Relaxed structures from a DFT study of hexafluorobutadiene adsorbed on TiN(111), with a full layer of O in the places of the next N

They can include metastable forms and reference structures, such as a clean host or a free molecule. Learned potentials proposed many of the starting structures, and made any amorphous part.

A slab (C4F6N36O24Ti48), relaxed in r2SCAN+rVV10 with the first 48 atoms held:
118
Lattice="10.3475 0 0 -5.1737 8.9612 0 0 0 30" pbc="T T F"
O 1.725 0 5
O 6.898 0 5
O -0.862 1.494 5
O 4.311 1.494 5
O 1.725 2.987 5
O 6.898 2.987 5
O -0.862 4.481 5
O 4.311 4.481 5
O -3.449 5.974 5
O 1.725 5.974 5
O -0.862 7.468 5
O 4.311 7.468 5
Ti 3.449 0 5.95
Ti 8.623 0 5.95
Ti 0.862 1.494 5.95
Ti 6.036 1.494 5.95
Ti -1.725 2.987 5.95
Ti 3.449 2.987 5.95
Ti 0.862 4.481 5.95
Ti 6.036 4.481 5.95
Ti -1.725 5.974 5.95
Ti 3.449 5.974 5.95
Ti -4.311 7.468 5.95
Ti 0.862 7.468 5.95
N 0 0 7.17
N 5.174 0 7.17
N 2.587 1.494 7.17
N 7.761 1.494 7.17
N 0 2.987 7.17
N 5.174 2.987 7.17
N -2.587 4.481 7.17
N 2.587 4.481 7.17
N 0 5.974 7.17
N 5.174 5.974 7.17
N -2.587 7.468 7.17
N 2.587 7.468 7.17
Ti 1.725 0 8.389
Ti 6.898 0 8.389
Ti -0.862 1.494 8.389
Ti 4.311 1.494 8.389
Ti 1.725 2.987 8.389
Ti 6.898 2.987 8.389
Ti -0.862 4.481 8.389
Ti 4.311 4.481 8.389
Ti -3.449 5.974 8.389
Ti 1.725 5.974 8.389
Ti -0.862 7.468 8.389
Ti 4.311 7.468 8.389
N 3.45 0.002 9.61
N 8.624 0.002 9.61
N 0.863 1.495 9.609
N 6.037 1.495 9.61
N -1.724 2.989 9.608
N 3.45 2.987 9.609
N 0.863 4.481 9.609
N 6.038 4.482 9.61
N -1.724 5.976 9.609
N 3.45 5.976 9.609
N -4.311 7.47 9.609
N 0.863 7.469 9.608
Ti 0.002 0.002 10.821
Ti 5.176 0.002 10.818
Ti 2.587 1.497 10.822
Ti 7.763 1.497 10.819
Ti 0 2.988 10.82
Ti 5.174 2.989 10.819
Ti -2.583 4.482 10.822
Ti 2.59 4.481 10.816
Ti 0.001 5.978 10.819
Ti 5.176 5.978 10.817
Ti -2.587 7.47 10.819
Ti 2.587 7.469 10.819
N 1.725 0.002 12.06
N 6.898 0.003 12.058
N -0.861 1.497 12.06
N 4.313 1.496 12.059
N 1.728 2.986 12.057
N 6.9 2.989 12.06
N -0.864 4.483 12.058
N 4.314 4.481 12.057
N -3.448 5.976 12.059
N 1.726 5.979 12.053
N -0.861 7.47 12.059
N 4.313 7.47 12.056
Ti 3.455 0.01 13.3
Ti 8.63 0.015 13.297
Ti 0.867 1.506 13.306
Ti 6.044 1.505 13.303
Ti -1.715 2.999 13.308
Ti 3.454 2.999 13.313
Ti 0.866 4.49 13.275
Ti 6.042 4.493 13.305
Ti -1.716 5.985 13.307
Ti 3.455 5.983 13.292
Ti -4.303 7.48 13.302
Ti 0.867 7.481 13.309
O 5.175 0.001 14.227
O 2.589 1.495 14.23
O 7.761 1.495 14.229
O 0.003 2.991 14.231
O 5.174 2.987 14.228
O -2.587 4.482 14.23
O 2.591 4.481 14.22
O 0.002 5.976 14.225
O 5.172 5.975 14.225
O -2.587 7.467 14.229
O 2.584 7.469 14.221
O 5.172 8.958 14.232
F 1.543 3.414 16.905
F -0.264 4.629 16.937
C 1.048 4.627 16.93
C 3.928 6.988 16.947
F 3.435 8.2 16.913
F 3.882 4.701 16.985
C 1.77 5.755 16.952
C 3.205 5.859 16.957
F 1.096 6.916 16.963
F 5.239 6.986 16.974

A slab (C4F6N36O24Ti48), relaxed in r2SCAN+rVV10 with the first 48 atoms held:
118
Lattice="10.3475 0 0 -5.1737 8.9612 0 0 0 30" pbc="T T F"
O 1.725 0 5
O 6.898 0 5
O -0.862 1.494 5
O 4.311 1.494 5
O 1.725 2.987 5
O 6.898 2.987 5
O -0.862 4.481 5
O 4.311 4.481 5
O -3.449 5.974 5
O 1.725 5.974 5
O -0.862 7.468 5
O 4.311 7.468 5
Ti 3.449 0 5.95
Ti 8.623 0 5.95
Ti 0.862 1.494 5.95
Ti 6.036 1.494 5.95
Ti -1.725 2.987 5.95
Ti 3.449 2.987 5.95
Ti 0.862 4.481 5.95
Ti 6.036 4.481 5.95
Ti -1.725 5.974 5.95
Ti 3.449 5.974 5.95
Ti -4.311 7.468 5.95
Ti 0.862 7.468 5.95
N 0 0 7.17
N 5.174 0 7.17
N 2.587 1.494 7.17
N 7.761 1.494 7.17
N 0 2.987 7.17
N 5.174 2.987 7.17
N -2.587 4.481 7.17
N 2.587 4.481 7.17
N 0 5.974 7.17
N 5.174 5.974 7.17
N -2.587 7.468 7.17
N 2.587 7.468 7.17
Ti 1.725 0 8.389
Ti 6.898 0 8.389
Ti -0.862 1.494 8.389
Ti 4.311 1.494 8.389
Ti 1.725 2.987 8.389
Ti 6.898 2.987 8.389
Ti -0.862 4.481 8.389
Ti 4.311 4.481 8.389
Ti -3.449 5.974 8.389
Ti 1.725 5.974 8.389
Ti -0.862 7.468 8.389
Ti 4.311 7.468 8.389
N 3.45 0.001 9.609
N 8.624 0.001 9.609
N 0.864 1.495 9.609
N 6.037 1.495 9.609
N -1.723 2.989 9.609
N 3.45 2.989 9.609
N 0.863 4.483 9.61
N 6.037 4.482 9.609
N -1.724 5.976 9.609
N 3.449 5.976 9.61
N -4.311 7.469 9.609
N 0.863 7.469 9.609
Ti 0.003 0.002 10.819
Ti 5.176 0.003 10.82
Ti 2.59 1.496 10.82
Ti 7.763 1.496 10.818
Ti 0.003 2.99 10.819
Ti 5.176 2.99 10.819
Ti -2.585 4.483 10.818
Ti 2.588 4.484 10.819
Ti 0.001 5.978 10.82
Ti 5.174 5.977 10.82
Ti -2.586 7.47 10.817
Ti 2.588 7.471 10.821
N 1.724 0.002 12.058
N 6.9 0.001 12.058
N -0.86 1.496 12.058
N 4.313 1.496 12.056
N 1.725 2.99 12.059
N 6.9 2.991 12.057
N -0.861 4.483 12.058
N 4.314 4.485 12.059
N -3.448 5.976 12.059
N 1.726 5.977 12.061
N -0.86 7.469 12.058
N 4.313 7.469 12.059
Ti 3.455 0.01 13.291
Ti 8.629 0.011 13.3
Ti 0.868 1.506 13.304
Ti 6.039 1.503 13.291
Ti -1.718 3 13.301
Ti 3.456 3 13.293
Ti 0.872 4.491 13.305
Ti 6.042 4.492 13.308
Ti -1.717 5.988 13.306
Ti 3.456 5.985 13.306
Ti -4.305 7.482 13.305
Ti 0.869 7.481 13.308
O 0.001 0.002 14.229
O 5.172 0.003 14.227
O 2.588 1.495 14.225
O 7.763 1.496 14.222
O -0.001 2.989 14.23
O 5.178 2.987 14.227
O -2.585 4.484 14.226
O 2.589 4.481 14.23
O 0 5.975 14.228
O 5.176 5.976 14.229
O -2.587 7.467 14.226
O 2.587 7.47 14.23
F 3.044 0.218 16.832
F 7.455 2.813 16.813
F 8.14 0.755 16.999
C 5.845 1.116 17.047
C 3.39 1.473 16.981
C 7.106 1.559 16.952
C 4.651 1.918 17.063
F 2.354 2.273 17.052
F 4.828 3.242 17.189
F 0.497 8.751 17.158

A slab (C4F6N36O24Ti48), relaxed in r2SCAN+rVV10 with the first 48 atoms held:
118
Lattice="10.3475 0 0 -5.1737 8.9612 0 0 0 30" pbc="T T F"
O 1.725 0 5
O 6.898 0 5
O -0.862 1.494 5
O 4.311 1.494 5
O 1.725 2.987 5
O 6.898 2.987 5
O -0.862 4.481 5
O 4.311 4.481 5
O -3.449 5.974 5
O 1.725 5.974 5
O -0.862 7.468 5
O 4.311 7.468 5
Ti 3.449 0 5.95
Ti 8.623 0 5.95
Ti 0.862 1.494 5.95
Ti 6.036 1.494 5.95
Ti -1.725 2.987 5.95
Ti 3.449 2.987 5.95
Ti 0.862 4.481 5.95
Ti 6.036 4.481 5.95
Ti -1.725 5.974 5.95
Ti 3.449 5.974 5.95
Ti -4.311 7.468 5.95
Ti 0.862 7.468 5.95
N 0 0 7.17
N 5.174 0 7.17
N 2.587 1.494 7.17
N 7.761 1.494 7.17
N 0 2.987 7.17
N 5.174 2.987 7.17
N -2.587 4.481 7.17
N 2.587 4.481 7.17
N 0 5.974 7.17
N 5.174 5.974 7.17
N -2.587 7.468 7.17
N 2.587 7.468 7.17
Ti 1.725 0 8.389
Ti 6.898 0 8.389
Ti -0.862 1.494 8.389
Ti 4.311 1.494 8.389
Ti 1.725 2.987 8.389
Ti 6.898 2.987 8.389
Ti -0.862 4.481 8.389
Ti 4.311 4.481 8.389
Ti -3.449 5.974 8.389
Ti 1.725 5.974 8.389
Ti -0.862 7.468 8.389
Ti 4.311 7.468 8.389
N 3.45 0.002 9.61
N 8.624 0.002 9.609
N 0.863 1.495 9.61
N 6.037 1.495 9.609
N -1.723 2.989 9.608
N 3.45 2.988 9.608
N 0.863 4.482 9.609
N 6.037 4.482 9.609
N -1.723 5.976 9.611
N 3.45 5.976 9.609
N -4.31 7.469 9.609
N 0.862 7.469 9.608
Ti 0.002 0.001 10.82
Ti 5.176 0.002 10.82
Ti 2.59 1.497 10.82
Ti 7.763 1.498 10.818
Ti 0 2.99 10.821
Ti 5.173 2.99 10.82
Ti -2.584 4.481 10.819
Ti 2.588 4.481 10.818
Ti 0.004 5.978 10.822
Ti 5.177 5.978 10.818
Ti -2.587 7.471 10.819
Ti 2.586 7.471 10.816
N 1.725 0 12.061
N 6.899 0.002 12.058
N -0.861 1.498 12.057
N 4.313 1.496 12.059
N 1.726 2.99 12.059
N 6.901 2.99 12.059
N -0.861 4.482 12.06
N 4.314 4.481 12.055
N -3.449 5.978 12.06
N 1.724 5.977 12.057
N -0.86 7.471 12.059
N 4.317 7.471 12.055
Ti 3.459 0.013 13.302
Ti 8.626 0.014 13.291
Ti 0.871 1.507 13.302
Ti 6.043 1.506 13.3
Ti -1.717 2.998 13.308
Ti 3.456 2.998 13.305
Ti 0.87 4.492 13.301
Ti 6.043 4.492 13.305
Ti -1.715 5.984 13.3
Ti 3.452 5.987 13.278
Ti -4.302 7.48 13.323
Ti 0.872 7.479 13.309
O 5.176 0 14.23
O 10.343 0.002 14.223
O 2.588 1.496 14.229
O 7.763 1.494 14.23
O 0.001 2.989 14.23
O 5.173 2.991 14.23
O -2.587 4.482 14.228
O 2.591 4.482 14.228
O 0.002 5.977 14.228
O 5.172 5.972 14.22
O -2.584 7.469 14.226
O 2.592 7.472 14.226
F 1.946 6.006 16.644
F 5.85 7.414 16.582
C 2.998 5.318 17.017
F 9.459 0.563 17.145
C 4.609 7.217 17.071
F 2.717 4.057 17.228
C 4.214 5.839 17.203
C 3.891 8.298 17.383
F 5.203 4.992 17.546
F 2.707 8.257 17.943

A slab (C4F6N36O24Ti48), relaxed in rev-vdW-DF2 with the first 48 atoms held:
118
Lattice="10.362 0 0 -5.181 8.9737 0 0 0 30.042" pbc="T T F"
O 1.727 0 5.007
O 6.908 0 5.007
O -0.863 1.496 5.007
O 4.317 1.496 5.007
O 1.727 2.991 5.007
O 6.908 2.991 5.007
O -0.863 4.487 5.007
O 4.317 4.487 5.007
O -3.454 5.982 5.007
O 1.727 5.982 5.007
O -0.863 7.479 5.007
O 4.317 7.479 5.007
Ti 3.454 0 5.958
Ti 8.635 0 5.958
Ti 0.863 1.496 5.958
Ti 6.045 1.496 5.958
Ti -1.727 2.991 5.958
Ti 3.454 2.991 5.958
Ti 0.863 4.487 5.958
Ti 6.045 4.487 5.958
Ti -1.727 5.982 5.958
Ti 3.454 5.982 5.958
Ti -4.317 7.479 5.958
Ti 0.863 7.479 5.958
N 0 0 7.18
N 5.181 0 7.18
N 2.591 1.496 7.18
N 7.772 1.496 7.18
N 0 2.991 7.18
N 5.181 2.991 7.18
N -2.591 4.487 7.18
N 2.591 4.487 7.18
N 0 5.982 7.18
N 5.181 5.982 7.18
N -2.591 7.479 7.18
N 2.591 7.479 7.18
Ti 1.727 0 8.401
Ti 6.908 0 8.401
Ti -0.863 1.496 8.401
Ti 4.317 1.496 8.401
Ti 1.727 2.991 8.401
Ti 6.908 2.991 8.401
Ti -0.863 4.487 8.401
Ti 4.317 4.487 8.401
Ti -3.454 5.982 8.401
Ti 1.727 5.982 8.401
Ti -0.863 7.479 8.401
Ti 4.317 7.479 8.401
N 3.455 0.002 9.623
N 8.636 0.002 9.622
N 0.865 1.497 9.622
N 6.045 1.497 9.623
N -1.727 2.993 9.622
N 3.455 2.992 9.622
N 0.864 4.488 9.622
N 6.046 4.488 9.623
N -1.726 5.984 9.622
N 3.455 5.984 9.621
N -4.316 7.48 9.622
N 0.864 7.48 9.621
Ti 0.002 0.003 10.836
Ti 5.183 0.003 10.834
Ti 2.591 1.499 10.837
Ti 7.773 1.499 10.835
Ti 0 2.993 10.834
Ti 5.182 2.994 10.835
Ti -2.587 4.489 10.837
Ti 2.593 4.489 10.832
Ti 0.001 5.986 10.834
Ti 5.183 5.986 10.832
Ti -2.59 7.48 10.835
Ti 2.591 7.48 10.834
N 1.728 0.003 12.074
N 6.908 0.003 12.073
N -0.862 1.499 12.075
N 4.319 1.498 12.074
N 1.73 2.991 12.072
N 6.909 2.993 12.075
N -0.866 4.489 12.072
N 4.32 4.487 12.072
N -3.453 5.984 12.074
N 1.728 5.987 12.068
N -0.863 7.48 12.074
N 4.32 7.481 12.07
Ti 3.459 0.01 13.319
Ti 8.64 0.011 13.315
Ti 0.867 1.506 13.324
Ti 6.051 1.506 13.322
Ti -1.719 3.002 13.323
Ti 3.458 3.004 13.327
Ti 0.868 4.496 13.293
Ti 6.05 4.499 13.322
Ti -1.719 5.993 13.325
Ti 3.459 5.99 13.306
Ti -4.311 7.488 13.317
Ti 0.869 7.489 13.322
O 5.182 0.001 14.255
O 2.591 1.498 14.257
O 7.772 1.497 14.256
O 0.002 2.995 14.257
O 5.18 2.992 14.255
O -2.59 4.488 14.257
O 2.592 4.489 14.25
O 0.003 5.983 14.253
O 5.179 5.984 14.253
O -2.591 7.478 14.256
O 2.59 7.478 14.252
O 5.18 8.972 14.258
F 1.481 3.324 17.053
C 0.993 4.55 17.079
F -0.328 4.567 17.091
F 3.845 4.602 17.13
C 1.73 5.679 17.101
C 3.172 5.772 17.107
F 1.059 6.851 17.122
C 3.91 6.902 17.105
F 5.231 6.884 17.136
F 3.426 8.128 17.079

A slab (C4F6N36O24Ti48), relaxed in vdW-DF2 with the first 48 atoms held:
118
Lattice="10.6041 0 0 -5.3021 9.1834 0 0 0 30.744" pbc="T T F"
O 1.768 0 5.124
O 7.069 0 5.124
O -0.883 1.531 5.124
O 4.418 1.531 5.124
O 1.768 3.061 5.124
O 7.069 3.061 5.124
O -0.883 4.592 5.124
O 4.418 4.592 5.124
O -3.535 6.122 5.124
O 1.768 6.122 5.124
O -0.883 7.653 5.124
O 4.418 7.653 5.124
Ti 3.534 0 6.098
Ti 8.837 0 6.098
Ti 0.883 1.531 6.098
Ti 6.186 1.531 6.098
Ti -1.768 3.061 6.098
Ti 3.534 3.061 6.098
Ti 0.883 4.592 6.098
Ti 6.186 4.592 6.098
Ti -1.768 6.122 6.098
Ti 3.534 6.122 6.098
Ti -4.418 7.653 6.098
Ti 0.883 7.653 6.098
N 0 0 7.348
N 5.302 0 7.348
N 2.651 1.531 7.348
N 7.953 1.531 7.348
N 0 3.061 7.348
N 5.302 3.061 7.348
N -2.651 4.592 7.348
N 2.651 4.592 7.348
N 0 6.122 7.348
N 5.302 6.122 7.348
N -2.651 7.653 7.348
N 2.651 7.653 7.348
Ti 1.768 0 8.597
Ti 7.069 0 8.597
Ti -0.883 1.531 8.597
Ti 4.418 1.531 8.597
Ti 1.768 3.061 8.597
Ti 7.069 3.061 8.597
Ti -0.883 4.592 8.597
Ti 4.418 4.592 8.597
Ti -3.535 6.122 8.597
Ti 1.768 6.122 8.597
Ti -0.883 7.653 8.597
Ti 4.418 7.653 8.597
N -1.767 3.063 9.832
N 3.536 3.061 9.831
N -4.417 7.655 9.831
N 0.884 7.655 9.831
N 3.535 0.002 9.853
N 8.837 0.003 9.852
N 0.885 1.532 9.853
N 6.187 1.532 9.853
N 0.883 4.593 9.851
N 6.187 4.593 9.853
N -1.767 6.124 9.853
N 3.536 6.124 9.851
Ti 2.668 1.562 11.096
Ti 7.971 1.561 11.093
Ti -0.03 3.063 11.088
Ti 5.271 3.065 11.09
Ti -2.633 4.568 11.092
Ti 2.669 4.566 11.083
Ti 0.018 6.154 11.091
Ti 5.321 6.153 11.089
Ti -2.68 7.656 11.09
Ti 2.62 7.656 11.087
Ti -5.284 9.159 11.09
Ti 0.018 9.16 11.089
N 1.783 3.062 12.35
N 1.762 6.137 12.344
N 4.433 7.657 12.346
N -0.889 1.545 12.353
N 4.413 1.545 12.353
N 7.084 3.064 12.353
N -0.891 4.582 12.352
N 4.414 4.58 12.351
N -3.54 6.136 12.352
N -0.869 7.655 12.353
N -3.54 9.174 12.355
N 1.761 9.174 12.354
Ti 0.886 4.599 13.547
Ti 3.542 6.128 13.548
Ti 3.538 0.01 13.57
Ti 8.839 0.01 13.568
Ti 0.887 1.536 13.572
Ti 6.192 1.541 13.569
Ti 6.19 4.605 13.573
Ti -1.757 6.131 13.574
Ti -1.759 3.071 13.799
Ti 3.54 3.072 13.804
Ti -4.408 7.662 13.787
Ti 0.887 7.666 13.797
O 2.66 1.549 14.572
O 7.964 1.547 14.569
O -0.01 3.066 14.572
O 5.288 3.064 14.571
O -2.643 4.581 14.572
O 2.658 4.585 14.565
O 0.016 6.137 14.567
O 5.306 6.141 14.564
O 2.639 7.65 14.565
O -2.663 7.653 14.571
O 0.008 9.174 14.571
O 5.306 9.169 14.571
F 1.765 3.599 17.427
C 4.097 7.273 17.445
F 5.437 7.3 17.442
F 3.574 8.503 17.408
F -0.097 4.806 17.456
C 1.242 4.83 17.457
F 4.111 4.958 17.493
C 1.949 5.974 17.475
C 3.392 6.128 17.473
F 1.229 7.145 17.485
